Relaxed point defects in SnSiTi2Ru4 (P4/mmm)

Each is one defect in a periodic cell, named by the atoms that it adds and removes. Nearby atoms may have rearranged, and its site needn't be the most stable one. Unless it was free, the lattice is the bulk crystal's, which may come from another functional.

One interstitial Ti atom (Ru32Si8Sn8Ti17, charge +2), loosely relaxed in r2SCAN:
65
Lattice="0 8.6203 -6.1418 8.6203 0 -6.1418 -8.6203 0 -6.1418" pbc="T T T"
Ti -0.048 8.571 -15.453
Ru 2.154 8.517 -13.996
Ru -0.019 6.475 -13.942
Ru -2.146 8.598 -13.942
Sn -0.028 4.32 -12.354
Sn -4.301 8.591 -12.353
Ti -2.164 6.456 -12.337
Ti 2.144 6.481 -12.344
Ru -0.096 2.153 -10.791
Ru 2.138 4.39 -10.788
Ru -6.469 8.524 -10.788
Ru -2.172 4.315 -10.734
Ru 6.462 4.317 -10.732
Ru -4.305 6.447 -10.734
Ru 8.593 6.448 -10.734
Ru -0.026 6.463 -10.734
Ru 4.319 6.461 -10.733
Ru -2.158 8.597 -10.734
Ru 6.451 8.595 -10.733
Ru -4.223 2.145 -10.631
Ru -6.474 4.397 -10.632
Ru 2.145 8.513 -10.631
Ti 2.145 2.147 -9.85
Si -2.155 2.147 -9.26
Ti -0.051 4.343 -9.306
Ti 4.339 4.339 -9.31
Si 2.145 6.446 -9.257
Si -6.473 6.464 -9.259
Si -2.165 6.455 -9.269
Si 6.456 6.455 -9.275
Ti -4.279 8.569 -9.307
Ti -4.285 4.335 -9.24
Ti 8.576 4.335 -9.239
Ti -0.044 8.575 -9.241
Ti 4.337 8.575 -9.238
Si -6.473 2.144 -9.066
Ru 4.393 2.137 -7.855
Ru -0.1 2.153 -7.857
Ru 2.137 4.39 -7.857
Ru -4.288 2.143 -7.784
Ru -6.477 4.328 -7.786
Ru -2.153 4.31 -7.797
Ru 6.437 4.31 -7.801
Ru -0.019 6.444 -7.796
Ru 4.313 6.436 -7.8
Ru -4.308 6.467 -7.796
Ru -2.176 8.598 -7.798
Ru 2.148 8.58 -7.786
Si 2.146 2.143 -7.594
Ti -6.472 2.145 -6.391
Sn 0.018 0.019 -6.179
Sn 4.28 0.011 -6.173
Ti -2.14 2.144 -6.2
Ti 6.431 2.147 -6.203
Sn -4.307 4.313 -6.206
Sn 0.012 4.278 -6.175
Sn 4.273 4.273 -6.178
Ti 2.148 6.427 -6.199
Ti -2.164 6.455 -6.196
Sn -0.021 8.597 -6.206
Ti 2.146 2.145 -5.416
Ru -4.236 2.138 -4.648
Ru -0.106 2.144 -4.49
Si -2.174 2.143 -3.116
Ru -0.039 2.147 -1.643

One interstitial Ti atom (Ru32Si8Sn8Ti17, charge +4), loosely relaxed in r2SCAN:
65
Lattice="0 8.6203 -6.1418 8.6203 0 -6.1418 -8.6203 0 -6.1418" pbc="T T T"
Si -2.127 6.49 -15.384
Ti -0.222 8.398 -15.38
Ru -0.033 6.393 -13.903
Ru 2.104 8.423 -13.871
Ru -2.225 8.585 -13.902
Sn -0.017 4.264 -12.294
Ti -2.18 6.437 -12.263
Ti 2.124 6.424 -12.3
Sn -4.352 8.602 -12.293
Sn -0.053 8.564 -12.295
Sn 4.268 8.603 -12.329
Ru -6.515 8.424 -10.75
Ru -0.185 2.099 -10.748
Ru -2.188 4.283 -10.698
Ru 2.131 4.409 -10.74
Ru -4.334 6.43 -10.699
Ru -0.043 6.428 -10.694
Ru 8.586 6.394 -10.72
Ru 4.293 6.497 -10.73
Ru -2.19 8.579 -10.693
Ru 2.117 8.603 -10.708
Ru 6.398 8.588 -10.719
Ti 1.541 1.521 -9.236
Si -2.263 2.125 -9.24
Si 3.038 3.045 -9.247
Ti -4.341 4.277 -9.239
Ti -0.063 4.275 -9.24
Ti 4.63 4.629 -9.239
Si -6.495 6.351 -9.24
Si -2.198 6.418 -9.24
Si 2.125 6.51 -9.239
Ti -4.336 8.552 -9.239
Ti -0.034 8.582 -9.239
Ru -4.359 2.131 -7.762
Ru -6.486 4.257 -7.764
Ru -2.186 4.281 -7.782
Ru 6.498 4.289 -7.752
Ru -4.332 6.43 -7.781
Ru -0.041 6.427 -7.786
Ru -2.19 8.578 -7.787
Ru 2.116 8.602 -7.771
Ru -0.188 2.101 -7.728
Ru 4.401 2.131 -7.745
Ru 2.131 4.402 -7.741
Ru 4.294 6.497 -7.749
Ti -6.516 2.102 -6.183
Ti -2.195 2.121 -6.158
Ti 2.104 2.102 -6.153
Ti 6.425 2.12 -6.179
Sn -4.317 4.301 -6.172
Sn -0.016 4.265 -6.186
Sn 4.304 4.3 -6.168
Ti -2.18 6.437 -6.218
Ti 2.126 6.422 -6.182
Sn -0.054 8.564 -6.186
Ru -4.216 2.129 -4.598
Ru -0.015 2.113 -4.567
Ru 4.26 2.132 -4.575
Ru -2.122 4.289 -4.588
Ru 2.135 4.259 -4.574
Ti 4.252 0.008 -3.099
Si -2.11 2.122 -3.098
Si 2.127 2.124 -3.098
Ti 0.009 4.248 -3.099
Ru -0.014 2.114 -1.628

One interstitial Ti atom (Ru32Si8Sn8Ti17, charge -2), loosely relaxed in r2SCAN:
65
Lattice="0 8.6203 -6.1418 8.6203 0 -6.1418 -8.6203 0 -6.1418" pbc="T T T"
Ti -0.078 8.576 -15.368
Si 2.129 6.358 -14.95
Ru -0.038 6.464 -13.842
Sn -0.022 4.308 -12.271
Sn 4.309 4.304 -12.267
Sn -4.318 4.35 -12.263
Ti -2.184 6.485 -12.278
Ti 6.461 6.469 -12.283
Sn -8.588 8.596 -12.253
Ti 2.14 6.469 -12.193
Ru -2.2 0.013 -10.683
Ru -4.318 2.171 -10.684
Ru -0.148 2.178 -10.717
Ru 4.404 2.194 -10.655
Ru -2.161 4.328 -10.672
Ru 6.443 4.305 -10.67
Ru -0.004 6.478 -10.687
Ru 4.289 6.468 -10.679
Ti 2.046 1.104 -10.6
Ru 2.142 4.274 -10.649
Ru -6.484 4.357 -10.65
Ru -4.148 6.432 -10.63
Ru 8.407 6.407 -10.631
Ru -6.495 7.565 -10.638
Si 2.138 6.477 -9.275
Si -2.163 2.17 -9.22
Si 6.447 2.176 -9.215
Ti -4.289 4.332 -9.222
Ti -0.041 4.303 -9.238
Ti 4.332 4.324 -9.224
Ti 8.571 4.322 -9.219
Si -2.157 6.472 -9.207
Si 6.425 6.464 -9.203
Si 2.234 2.36 -8.723
Ru -4.278 2.165 -7.79
Ru -0.029 2.18 -7.75
Ru -2.165 4.32 -7.751
Ru -0.048 6.473 -7.796
Ru 4.327 6.492 -7.78
Ru -2.195 0.013 -7.739
Ru 2.141 0.075 -7.734
Ru 4.361 2.189 -7.694
Ru -6.475 4.312 -7.748
Ru 6.449 4.33 -7.742
Ru 2.14 4.371 -7.738
Ru -4.315 6.457 -7.707
Ti -6.454 2.275 -6.495
Ti 2.139 6.433 -6.41
Sn -0.014 0.026 -6.152
Sn -4.406 0.007 -6.085
Sn 4.289 0.006 -6.146
Ti -2.18 2.159 -6.142
Ti 6.457 2.158 -6.143
Sn -0.025 4.329 -6.134
Ti 2.142 2.191 -6.017
Ru 2.139 0.013 -4.551
Ru -2.15 0.023 -4.539
Ru -0.02 2.173 -4.535
Ti -4.307 0.008 -3.085
Ti -0.039 0.008 -3.083
Ti 4.309 0.014 -3.08
Si 2.138 2.178 -3.147
Ru 2.138 0.037 -1.694
Ru -2.161 0.002 -1.602
Ru -0.067 2.155 -1.638

One interstitial Ti atom (Ru32Si8Sn8Ti17, charge -4), loosely relaxed in r2SCAN:
65
Lattice="0 8.6203 -6.1418 8.6203 0 -6.1418 -8.6203 0 -6.1418" pbc="T T T"
Si 2.124 6.328 -14.976
Ru -0.035 6.452 -13.857
Ti -2.133 2.168 -12.295
Sn -0.014 4.27 -12.286
Sn -4.32 4.354 -12.291
Ti -2.18 6.481 -12.3
Ti 6.459 6.481 -12.296
Ti 2.14 6.449 -12.219
Ti 2.136 1.148 -10.773
Ru -2.19 0.025 -10.7
Ru -4.326 2.174 -10.727
Ru -2.165 4.336 -10.698
Ru 6.447 4.33 -10.696
Ru -6.486 4.366 -10.688
Ru -4.14 6.444 -10.663
Ru 8.413 6.441 -10.658
Ru -0.006 6.468 -10.712
Ru 4.287 6.464 -10.705
Ru -0.177 2.193 -10.603
Ru 4.447 2.209 -10.613
Ru 2.133 4.262 -10.645
Ru -6.479 7.598 -10.62
Ti -0.009 0.013 -9.256
Ti -4.303 4.336 -9.251
Ti 8.578 4.339 -9.259
Si 2.137 6.47 -9.292
Si -2.189 2.171 -9.226
Ti -0.056 4.328 -9.224
Ti 4.328 4.322 -9.225
Si -2.169 6.486 -9.227
Si 6.438 6.481 -9.222
Si 2.157 2.307 -8.776
Ru -4.283 2.178 -7.862
Ru 2.135 8.609 -7.896
Ru -2.188 0.008 -7.76
Ru -6.48 4.275 -7.787
Ru -2.179 4.333 -7.765
Ru 2.134 4.346 -7.758
Ru 6.455 4.326 -7.767
Ru -0.061 6.492 -7.809
Ru 4.332 6.492 -7.805
Ru 2.142 0.04 -7.747
Ru -0.05 2.194 -7.721
Ru 4.342 2.19 -7.714
Ru -4.323 6.446 -7.719
Ti -6.497 2.217 -6.452
Ti 2.132 6.471 -6.411
Sn -0.025 0.016 -6.176
Sn 4.303 0.008 -6.172
Ti -2.205 2.172 -6.16
Sn -0.025 4.355 -6.152
Sn -8.578 0.035 -6.142
Sn -4.388 0.03 -6.137
Ti 2.14 2.19 -6.06
Sn -4.332 4.277 -6.141
Ru -2.151 0.028 -4.558
Ru 2.138 0.018 -4.602
Ru -0.02 2.18 -4.593
Si 2.139 2.175 -3.173
Ti -4.339 0.015 -3.112
Ti -0.034 0.016 -3.125
Ti 4.308 0.018 -3.118
Si -2.158 2.175 -3.089
Ru -0.063 2.172 -1.736
Ru -2.16 0.003 -1.625

One interstitial Ti atom (Ru32Si8Sn8Ti17, charge +3, atomic moments summing to 0.9 μB), relaxed in r2SCAN:
65
Lattice="0 8.6203 -6.1418 8.6203 0 -6.1418 -8.6203 0 -6.1418" pbc="T T T"
Ti -0.043 8.576 -15.447
Ru 2.158 8.52 -13.976
Ru -0.016 6.476 -13.94
Ru -2.144 8.601 -13.94
Sn -0.029 4.321 -12.355
Sn -4.299 8.59 -12.355
Ti -2.164 6.456 -12.336
Ti 2.147 6.476 -12.34
Ru -0.099 2.154 -10.791
Ru 2.137 4.392 -10.789
Ru -6.467 8.519 -10.79
Ru -2.172 4.312 -10.731
Ru 6.458 4.318 -10.73
Ru -4.308 6.447 -10.731
Ru -0.022 6.463 -10.731
Ru 4.319 6.457 -10.73
Ru 8.592 6.452 -10.731
Ru -2.157 8.6 -10.73
Ru 6.454 8.594 -10.731
Ru -4.236 2.143 -10.639
Ru -6.476 4.385 -10.639
Ru 2.148 8.526 -10.638
Ti 2.146 2.145 -9.876
Si -2.158 2.143 -9.26
Ti -0.049 4.34 -9.303
Ti 4.334 4.333 -9.305
Si 2.149 6.449 -9.259
Si -6.477 6.461 -9.258
Si -2.164 6.455 -9.271
Si 6.456 6.455 -9.261
Ti -4.28 8.57 -9.303
Ti -4.282 4.337 -9.239
Ti 8.572 4.339 -9.238
Ti -0.047 8.572 -9.239
Ti 4.341 8.571 -9.238
Si -6.473 2.144 -9.069
Ru -4.291 2.142 -7.789
Ru 4.391 2.133 -7.833
Ru -0.1 2.157 -7.833
Ru -6.478 4.326 -7.791
Ru -2.154 4.308 -7.798
Ru 6.436 4.308 -7.799
Ru 2.134 4.39 -7.834
Ru -0.017 6.445 -7.798
Ru 4.31 6.435 -7.798
Ru -4.31 6.466 -7.797
Ru -2.175 8.601 -7.798
Ru 2.149 8.583 -7.791
Si 2.146 2.145 -7.647
Ti -6.472 2.145 -6.39
Sn 0.012 0.012 -6.175
Sn 4.289 0.001 -6.17
Ti -2.144 2.147 -6.196
Ti 6.436 2.144 -6.199
Sn -4.308 4.311 -6.207
Sn 0.002 4.289 -6.171
Sn 4.28 4.279 -6.175
Ti 2.145 6.432 -6.195
Ti -2.164 6.455 -6.196
Sn -0.02 8.599 -6.208
Ti 2.145 2.145 -5.451
Ru -4.23 2.137 -4.649
Ru -0.094 2.147 -4.497
Si -2.171 2.148 -3.117
Ru -0.036 2.148 -1.648

One interstitial Ti atom (Ru32Si8Sn8Ti17, charge +1, atomic moments summing to 0.9 μB), loosely relaxed in r2SCAN:
65
Lattice="0 8.6203 -6.1418 8.6203 0 -6.1418 -8.6203 0 -6.1418" pbc="T T T"
Ti -0.048 8.571 -15.453
Ru 2.152 8.511 -14
Ru -0.02 6.472 -13.942
Ru -2.148 8.598 -13.943
Sn -0.028 4.32 -12.351
Sn -4.3 8.591 -12.351
Ti -2.164 6.456 -12.339
Ti 2.145 6.479 -12.342
Ru -0.118 2.148 -10.8
Ru 2.143 4.41 -10.798
Ru -6.472 8.502 -10.798
Ru -2.176 4.318 -10.731
Ru 6.465 4.319 -10.731
Ru -4.303 6.443 -10.732
Ru 8.591 6.446 -10.733
Ru -0.027 6.466 -10.732
Ru 4.32 6.464 -10.733
Ru -2.153 8.595 -10.731
Ru 6.447 8.593 -10.732
Ru -4.226 2.146 -10.635
Ru -6.473 4.396 -10.636
Ru 2.145 8.516 -10.635
Ti 2.146 2.145 -9.849
Si -2.157 2.148 -9.261
Ti -0.049 4.34 -9.31
Ti 4.339 4.338 -9.311
Si 2.144 6.449 -9.259
Si -6.472 6.461 -9.258
Si -2.164 6.455 -9.265
Si 6.456 6.456 -9.273
Ti -4.28 8.571 -9.31
Ti -4.292 4.328 -9.238
Ti 8.582 4.329 -9.239
Ti -0.038 8.581 -9.239
Ti 4.33 8.581 -9.238
Si -6.473 2.143 -9.044
Ru 4.398 2.138 -7.858
Ru -0.108 2.151 -7.858
Ru 2.139 4.399 -7.859
Ru -4.29 2.142 -7.785
Ru -6.477 4.326 -7.787
Ru -2.153 4.312 -7.798
Ru 6.44 4.311 -7.801
Ru -0.022 6.443 -7.797
Ru 4.315 6.439 -7.801
Ru -4.305 6.468 -7.796
Ru -2.177 8.597 -7.797
Ru 2.148 8.582 -7.786
Si 2.145 2.145 -7.618
Ti -6.473 2.145 -6.307
Sn 0.017 0.017 -6.181
Sn 4.279 0.012 -6.177
Ti -2.141 2.144 -6.199
Ti 6.432 2.147 -6.201
Sn -4.306 4.313 -6.209
Sn 0.012 4.278 -6.177
Sn 4.275 4.274 -6.181
Ti 2.148 6.429 -6.198
Ti -2.163 6.455 -6.194
Sn -0.022 8.597 -6.209
Ti 2.145 2.146 -5.429
Ru -4.212 2.142 -4.658
Ru -0.105 2.143 -4.494
Si -2.172 2.143 -3.117
Ru -0.036 2.148 -1.644

One interstitial Ru atom (Ru33Si8Sn8Ti16, charge +2), loosely relaxed in r2SCAN:
65
Lattice="0 8.6203 -6.1418 8.6203 0 -6.1418 -8.6203 0 -6.1418" pbc="T T T"
Ru -0.023 6.424 -16.789
Ru 2.157 8.327 -16.449
Ti -0.006 8.618 -15.311
Ru -0.035 6.461 -13.888
Ru -2.161 8.617 -13.911
Ti -2.155 2.161 -12.286
Ti 2.159 2.817 -12.302
Sn -0.08 4.351 -12.288
Ti -2.168 6.443 -12.286
Ti 2.145 6.54 -12.29
Sn -4.156 8.524 -12.288
Sn 8.432 8.513 -12.29
Sn -0.042 8.617 -12.287
Ru -2.164 0.007 -10.657
Ru -4.312 2.16 -10.688
Ru 0.014 2.159 -10.686
Ru 4.279 2.157 -10.683
Ru -6.475 4.295 -10.686
Ru -2.171 4.297 -10.674
Ru 6.462 4.289 -10.674
Ru -0.037 6.462 -10.686
Ru 4.324 6.472 -10.686
Ru -2.16 8.619 -10.662
Ru 2.154 4.434 -10.616
Ru -4.313 6.433 -10.637
Si 2.136 6.379 -9.264
Ti 0 8.614 -9.265
Ti 4.321 0.008 -9.163
Si -2.169 2.147 -9.213
Si 2.144 2.153 -9.17
Ti -4.294 4.293 -9.222
Ti -0.024 4.289 -9.216
Ti 4.32 4.297 -9.209
Si -6.485 6.34 -9.164
Si -2.168 6.462 -9.217
Si 6.454 6.462 -9.219
Ru 2.154 8.376 -8.09
Ru -2.158 4.288 -7.755
Ru 6.449 4.299 -7.756
Ru -6.466 4.428 -7.82
Ru -0.024 6.424 -7.784
Ru 4.308 6.435 -7.79
Ru -4.344 2.153 -7.743
Ru -0.016 2.151 -7.749
Ru 4.309 2.161 -7.742
Ru 2.144 4.299 -7.745
Ru -4.292 6.468 -7.743
Ru 2.149 0.011 -7.639
Ti 2.142 6.46 -6.156
Sn 4.338 0.001 -6.144
Ru -6.494 0.765 -6.092
Ti 2.145 2.14 -6.147
Ti -2.169 2.151 -6.146
Sn -0.004 4.302 -6.144
Sn 4.294 4.316 -6.144
Sn -4.244 4.365 -6.143
Ti -2.162 6.429 -6.143
Ru 2.148 0.011 -4.645
Ru -0.02 2.152 -4.54
Ti 4.312 0.006 -3.125
Si -2.168 2.145 -3.075
Si 2.144 2.148 -3.131
Ti -0.027 4.286 -3.075
Ru -2.164 0.006 -1.632
Ru 0.025 2.151 -1.602

One interstitial Ru atom (Ru33Si8Sn8Ti16, charge -4), loosely relaxed in r2SCAN:
65
Lattice="0 8.6203 -6.1418 8.6203 0 -6.1418 -8.6203 0 -6.1418" pbc="T T T"
Si -2.14 6.472 -15.364
Ti -0.036 8.502 -15.405
Si 2.137 6.396 -15.313
Ru -0.039 6.415 -13.878
Ru -2.168 8.612 -13.905
Ru 2.129 8.427 -13.57
Sn -0.004 4.284 -12.279
Ti -2.16 6.45 -12.265
Ti 2.131 6.475 -12.279
Sn -0.071 8.618 -12.251
Sn 8.609 8.606 -12.266
Ti 2.136 2.026 -12.124
Ru -6.44 7.914 -11.045
Ru -2.167 0.02 -10.68
Ru -0.072 2.194 -10.65
Ru 4.342 2.225 -10.656
Ru -6.48 4.244 -10.659
Ru -2.152 4.275 -10.663
Ru 6.469 4.257 -10.689
Ru 2.145 4.608 -10.742
Ru -4.176 6.351 -10.674
Ru 8.47 6.361 -10.683
Ru -0.058 6.481 -10.661
Ru 4.35 6.503 -10.686
Ru -4.327 2.151 -10.649
Ru 2.142 8.618 -10.638
Ru 2.063 1.01 -9.394
Si 2.408 2.991 -9.352
Ti -4.372 8.506 -9.276
Si -6.475 2.134 -9.174
Si -2.18 2.141 -9.201
Si 6.462 2.128 -9.19
Ti -4.329 4.29 -9.207
Ti -0.061 4.336 -9.212
Ti 4.453 4.453 -9.215
Si -2.172 6.458 -9.203
Si 2.153 6.562 -9.189
Ti -0.004 8.607 -9.192
Ru -0.025 2.127 -7.787
Ru 4.277 2.17 -7.8
Ru -0.06 6.451 -7.754
Ru 4.363 6.482 -7.754
Ru -2.179 8.612 -7.751
Ru -4.313 2.143 -7.732
Ru -6.48 4.268 -7.747
Ru -2.171 4.287 -7.742
Ru 6.469 4.288 -7.744
Ru 2.134 4.376 -7.717
Ru -4.301 6.438 -7.732
Ti 2.151 6.301 -6.261
Sn -4.323 4.306 -6.151
Sn -4.298 0.01 -6.128
Sn 4.336 0.029 -6.126
Ti 2.132 2.101 -6.136
Ti 6.459 2.146 -6.139
Ti -2.161 2.154 -6.142
Sn -0.014 4.248 -6.148
Sn 4.314 4.267 -6.145
Ti -2.16 6.448 -6.136
Ru -2.176 0.013 -4.51
Ru -0.004 2.131 -4.5
Ti 4.289 0.005 -3.062
Ti -0.004 4.28 -3.071
Ru 2.148 0.025 -1.638
Ru -0.023 2.128 -1.589

One interstitial Ru atom (Ru33Si8Sn8Ti16, charge -3, atomic moments summing to 1 μB), loosely relaxed in r2SCAN:
65
Lattice="0 8.6203 -6.1418 8.6203 0 -6.1418 -8.6203 0 -6.1418" pbc="T T T"
Si -2.146 6.46 -15.352
Ti -0.034 8.496 -15.4
Ru -0.043 6.409 -13.868
Ru -2.152 8.615 -13.908
Ru 2.137 8.366 -13.516
Sn 0.003 4.27 -12.277
Ti -2.159 6.446 -12.276
Ti 2.134 6.42 -12.257
Sn 8.555 8.608 -12.317
Ti 2.158 2.039 -12.198
Sn -0.071 8.619 -12.244
Ru -6.467 8.132 -11.141
Ru -2.161 0.013 -10.668
Ru -4.325 2.151 -10.657
Ru -0.026 2.159 -10.651
Ru -6.477 4.266 -10.661
Ru -2.157 4.277 -10.673
Ru 6.469 4.268 -10.694
Ru 2.151 4.552 -10.724
Ru -4.234 6.393 -10.689
Ru 8.498 6.391 -10.668
Ru -0.064 6.469 -10.668
Ru 4.353 6.484 -10.676
Ru 4.314 2.227 -10.629
Ru 2.142 8.617 -10.638
Ru 2.125 0.924 -9.293
Si 2.291 2.95 -9.281
Ti -4.322 8.516 -9.256
Si -2.163 2.138 -9.205
Si 6.464 2.139 -9.201
Ti -4.333 4.297 -9.21
Ti -0.066 4.334 -9.213
Ti 4.423 4.411 -9.211
Si -6.489 6.44 -9.228
Si -2.183 6.456 -9.209
Si 2.149 6.54 -9.199
Ti 0.001 8.605 -9.205
Ti 4.292 8.615 -9.208
Ru -4.312 2.146 -7.75
Ru -0.002 2.14 -7.773
Ru 4.293 2.168 -7.769
Ru -6.477 4.26 -7.756
Ru -2.17 4.28 -7.751
Ru -0.066 6.45 -7.76
Ru -2.189 8.619 -7.762
Ru 2.148 8.611 -7.799
Ru 6.469 4.284 -7.742
Ru 2.148 4.422 -7.706
Ru -4.297 6.431 -7.73
Ru 4.36 6.477 -7.749
Sn -4.266 0.027 -6.157
Ti 2.135 6.332 -6.21
Sn 4.346 0.015 -6.109
Ti 2.143 2.096 -6.129
Ti -2.161 2.161 -6.137
Ti 6.458 2.151 -6.138
Sn -4.324 4.294 -6.148
Sn -0.011 4.268 -6.145
Sn 4.31 4.277 -6.14
Ti -2.167 6.44 -6.141
Ru -2.178 0.015 -4.514
Ru -0.002 2.142 -4.513
Ti -0.002 4.289 -3.07
Si 2.144 2.134 -3.047
Ru -0.015 2.134 -1.607

One interstitial Sn atom (Ru32Si8Sn9Ti16, charge +2), loosely relaxed in r2SCAN:
65
Lattice="0 8.6203 -6.1418 8.6203 0 -6.1418 -8.6203 0 -6.1418" pbc="T T T"
Ti -0.053 8.567 -15.443
Ru 2.154 8.494 -13.979
Ru -0.024 6.474 -13.942
Ru -2.146 8.595 -13.944
Sn -0.036 4.327 -12.352
Sn -4.294 8.585 -12.352
Ti -2.164 6.457 -12.331
Ti 2.144 6.495 -12.349
Ru -0.192 2.151 -10.813
Ru 2.14 4.49 -10.813
Ru -6.469 8.433 -10.809
Ru -2.183 4.321 -10.728
Ru 6.464 4.318 -10.727
Ru -4.3 6.438 -10.728
Ru 8.592 6.447 -10.729
Ru -0.033 6.474 -10.728
Ru 4.32 6.464 -10.728
Ru -2.148 8.592 -10.727
Ru 6.448 8.595 -10.728
Ru -4.24 2.147 -10.632
Ru -6.474 4.385 -10.633
Ru 2.144 8.529 -10.632
Sn 2.143 2.152 -9.876
Si -2.176 2.147 -9.257
Ti -0.059 4.349 -9.304
Ti 4.345 4.343 -9.3
Si -6.473 6.444 -9.256
Si -2.165 6.456 -9.264
Si 2.145 6.466 -9.254
Si 6.456 6.456 -9.277
Ti -4.274 8.564 -9.303
Ti -4.286 4.336 -9.236
Ti 8.575 4.336 -9.239
Ti -0.046 8.576 -9.237
Ti 4.337 8.574 -9.239
Si -6.474 2.145 -9.076
Ru -4.29 2.141 -7.785
Ru 4.41 2.135 -7.836
Ru -0.121 2.154 -7.838
Ru -6.479 4.328 -7.786
Ru -2.153 4.315 -7.797
Ru 6.438 4.314 -7.801
Ru 2.135 4.405 -7.839
Ru -0.024 6.443 -7.796
Ru 4.316 6.437 -7.8
Ru -4.303 6.468 -7.795
Ru -2.176 8.595 -7.796
Ru 2.149 8.581 -7.786
Si 2.145 2.135 -7.6
Ti -6.474 2.143 -6.418
Sn 0.013 0.014 -6.175
Sn 4.285 0.006 -6.167
Ti -2.127 2.144 -6.206
Ti 6.414 2.148 -6.206
Sn -4.303 4.317 -6.207
Sn 0.006 4.284 -6.168
Sn 4.277 4.277 -6.176
Ti 2.148 6.414 -6.206
Ti -2.164 6.456 -6.184
Sn -0.026 8.594 -6.207
Ti 2.143 2.148 -5.438
Ru -4.14 2.139 -4.672
Ru -0.094 2.144 -4.491
Si -2.156 2.144 -3.112
Ru -0.037 2.15 -1.643

One interstitial Sn atom (Ru32Si8Sn9Ti16, charge +4), loosely relaxed in r2SCAN:
65
Lattice="0 8.6203 -6.1418 8.6203 0 -6.1418 -8.6203 0 -6.1418" pbc="T T T"
Ru -0.021 6.416 -16.828
Ru -2.209 8.599 -16.826
Si -2.067 6.553 -15.358
Ti -0.165 8.45 -15.357
Ru -2.084 4.301 -13.853
Ru -0.02 6.414 -13.888
Ru -4.318 6.536 -13.851
Ru -2.207 8.599 -13.888
Ru 2.137 8.411 -13.812
Sn -0.007 4.298 -12.278
Sn 4.313 4.314 -12.274
Ti 2.144 6.44 -12.261
Sn -4.325 8.616 -12.277
Sn -0.04 8.578 -12.279
Sn 4.294 8.617 -12.298
Ti -2.163 6.458 -12.239
Ru -0.227 2.136 -10.771
Ru -6.483 8.411 -10.764
Ru -4.35 2.152 -10.692
Ru -6.469 4.276 -10.691
Ru -2.184 4.311 -10.681
Ru 2.113 4.404 -10.718
Ru -4.313 6.438 -10.68
Ru -0.026 6.451 -10.667
Ru 4.296 6.537 -10.724
Ru -2.167 8.594 -10.667
Sn 1.672 1.69 -9.219
Si -2.254 2.144 -9.215
Si 3.253 3.23 -9.215
Ti -4.327 4.296 -9.216
Ti -0.088 4.308 -9.215
Ti 4.756 4.764 -9.215
Si -6.476 6.377 -9.217
Si -2.188 6.437 -9.216
Si 2.132 6.52 -9.215
Ti -4.316 8.542 -9.216
Ti -0.014 8.607 -9.215
Ru -2.186 4.31 -7.752
Ru -4.313 6.438 -7.751
Ru -0.026 6.45 -7.765
Ru -2.168 8.593 -7.765
Ru -0.221 2.136 -7.66
Ru 4.414 2.116 -7.705
Ru -4.348 2.152 -7.74
Ru -6.469 4.275 -7.74
Ru 2.116 4.398 -7.715
Ti -6.5 2.118 -6.195
Ti 6.432 2.145 -6.174
Sn -0.008 4.299 -6.152
Sn 4.312 4.314 -6.159
Ti 2.144 6.435 -6.174
Ti -2.163 6.459 -6.193
Sn -0.042 8.577 -6.154
Ti -2.187 2.145 -6.117
Ti 2.119 2.121 -6.098
Ru -4.21 2.114 -4.587
Ru -2.086 4.305 -4.578
Ru 2.13 0.001 -4.544
Ru -0.001 2.131 -4.546
Ti 4.267 0.032 -3.074
Si -2.098 2.134 -3.075
Si 2.143 2.147 -3.074
Ti 0.031 4.268 -3.075
Ru 2.13 0 -1.604
Ru 0 2.131 -1.601

One interstitial Sn atom (Ru32Si8Sn9Ti16, charge -2), loosely relaxed in r2SCAN:
65
Lattice="0 8.6203 -6.1418 8.6203 0 -6.1418 -8.6203 0 -6.1418" pbc="T T T"
Ti -0.031 8.585 -15.437
Si 2.132 6.361 -15.255
Ru -0.021 6.463 -13.902
Ru -2.173 8.614 -13.916
Ru 2.15 8.553 -13.907
Sn -0.02 4.313 -12.319
Ti -2.173 6.474 -12.314
Ti 2.145 6.472 -12.303
Ru -4.275 2.15 -10.665
Ru -0.318 2.236 -10.729
Ru 6.474 4.328 -10.711
Ru -2.179 4.366 -10.708
Ru 2.155 4.412 -10.737
Ru -4.2 6.411 -10.684
Ru 8.502 6.43 -10.694
Ru -0.014 6.48 -10.715
Ru 4.312 6.461 -10.715
Ru -6.409 7.995 -10.706
Ru -2.146 8.611 -10.712
Ru 2.15 8.577 -10.679
Ru 6.443 8.592 -10.716
Ru -6.488 4.346 -10.631
Sn 2.089 1.803 -10.244
Ti -0.043 4.349 -9.27
Ti 4.329 4.34 -9.265
Si 2.147 6.475 -9.288
Ti -4.293 8.594 -9.287
Si -2.201 2.161 -9.232
Ti -4.281 4.338 -9.234
Ti 8.57 4.341 -9.235
Si -2.159 6.47 -9.24
Si 6.45 6.465 -9.245
Ti -0.041 8.589 -9.235
Ti 4.335 8.589 -9.246
Si 2.16 2.239 -8
Ru 2.147 8.599 -7.86
Ru -4.266 2.14 -7.804
Ru -0.129 2.173 -7.771
Ru 4.424 2.163 -7.752
Ru -6.479 4.33 -7.785
Ru -2.155 4.33 -7.778
Ru 6.443 4.333 -7.783
Ru 2.141 4.459 -7.81
Ru -4.312 6.464 -7.758
Ru -0.031 6.478 -7.785
Ru 4.326 6.47 -7.793
Ru -2.151 8.612 -7.769
Ti -6.474 2.128 -6.597
Sn 0.001 0.015 -6.173
Sn 4.297 0 -6.164
Ti -2.147 2.159 -6.171
Ti 6.43 2.163 -6.189
Sn -4.312 4.306 -6.187
Sn 0.003 4.313 -6.155
Sn 4.28 4.312 -6.15
Ti 2.144 6.427 -6.248
Ti -2.151 6.47 -6.162
Sn -8.562 0.017 -6.12
Sn -4.355 0.001 -6.144
Ti 2.146 2.158 -5.72
Ru -4.096 2.23 -4.575
Ru -0.047 2.155 -4.519
Si -2.148 2.163 -3.1
Si 2.149 2.156 -3.096
Ru -0.065 2.145 -1.661
